Relaxed structures: Cu(001) on Li3PO4(110) (lithiophosphate structure)

The metal film is strained to fit the substrate, and the learned potential PET-MAD placed it. DFT then relaxed the substrate's upper half and the film's two nearest planes, with the rest of the film rigid.

The substrate's slab alone (18 Li, 24 O and 6 P atoms), relaxed in r2SCAN+rVV10:
48
Lattice="0 4.8141 0 -7.978 0 0 0 0 29.3061" pbc="T T F"
O -0.697 0.496 5.542
Li -0.429 2.362 5.5
Li -6.888 4.763 5.764
O -6.638 2.904 5.896
O -3.081 0.528 6.429
Li -3.347 2.373 6.387
O -1.699 3.248 6.589
P -1.663 4.804 6.629
O -6.134 0.833 7.226
P -6.155 2.376 7.259
Li -4.468 0.008 7.633
O -4.726 2.889 7.559
O -1.143 0.432 8.03
Li -1.027 2.416 8.252
O -7.118 2.849 8.376
Li -7.283 0.006 8.583
Li -3.927 2.405 9.32
O -4.097 0.448 9.508
Li -2.206 4.809 9.596
O -2.061 2.87 9.834
Li -6.733 2.399 10.225
O -6.485 0.468 10.342
O -5.071 3.226 10.638
P -5.052 4.768 10.616
O -1.557 0.819 11.192
P -1.575 2.361 11.214
O -0.142 2.875 11.488
Li -7.872 4.806 11.605
O -4.568 0.462 11.998
Li -4.419 2.401 12.234
O -2.529 2.853 12.323
Li -2.699 4.811 12.51
Li -7.323 2.411 13.247
O -7.49 0.441 13.456
Li -5.601 0.005 13.577
O -5.484 2.837 13.796
Li -2.158 2.412 14.197
O -1.903 0.478 14.277
O -0.493 3.237 14.605
P -0.472 4.781 14.575
O -4.93 0.84 15.237
P -4.966 2.396 15.197
O -3.548 2.934 15.399
Li -3.281 4.778 15.45
O -7.965 0.491 15.937
Li -7.719 2.353 16.072
O -5.932 2.901 16.282
Li -6.194 4.766 16.332

The strained film alone (24 Cu atoms), relaxed in r2SCAN+rVV10:
24
Lattice="0 4.8141 0 -7.978 0 0 0 0 29.3061" pbc="T T F"
Cu -5.648 0.544 18.599
Cu -2.989 0.544 18.599
Cu -0.33 0.544 18.599
Cu -5.648 2.951 18.599
Cu -2.989 2.951 18.599
Cu -0.33 2.951 18.599
Cu -6.978 1.747 20.322
Cu -4.319 1.747 20.322
Cu -1.66 1.747 20.322
Cu -6.978 4.154 20.322
Cu -4.319 4.154 20.322
Cu -1.66 4.154 20.322
Cu -5.649 0.545 22.125
Cu -2.99 0.545 22.125
Cu -0.331 0.545 22.125
Cu -5.649 2.952 22.125
Cu -2.99 2.952 22.125
Cu -0.331 2.952 22.125
Cu -6.979 1.748 23.906
Cu -4.32 1.748 23.906
Cu -1.66 1.748 23.906
Cu -6.979 4.155 23.906
Cu -4.32 4.155 23.906
Cu -1.66 4.155 23.906
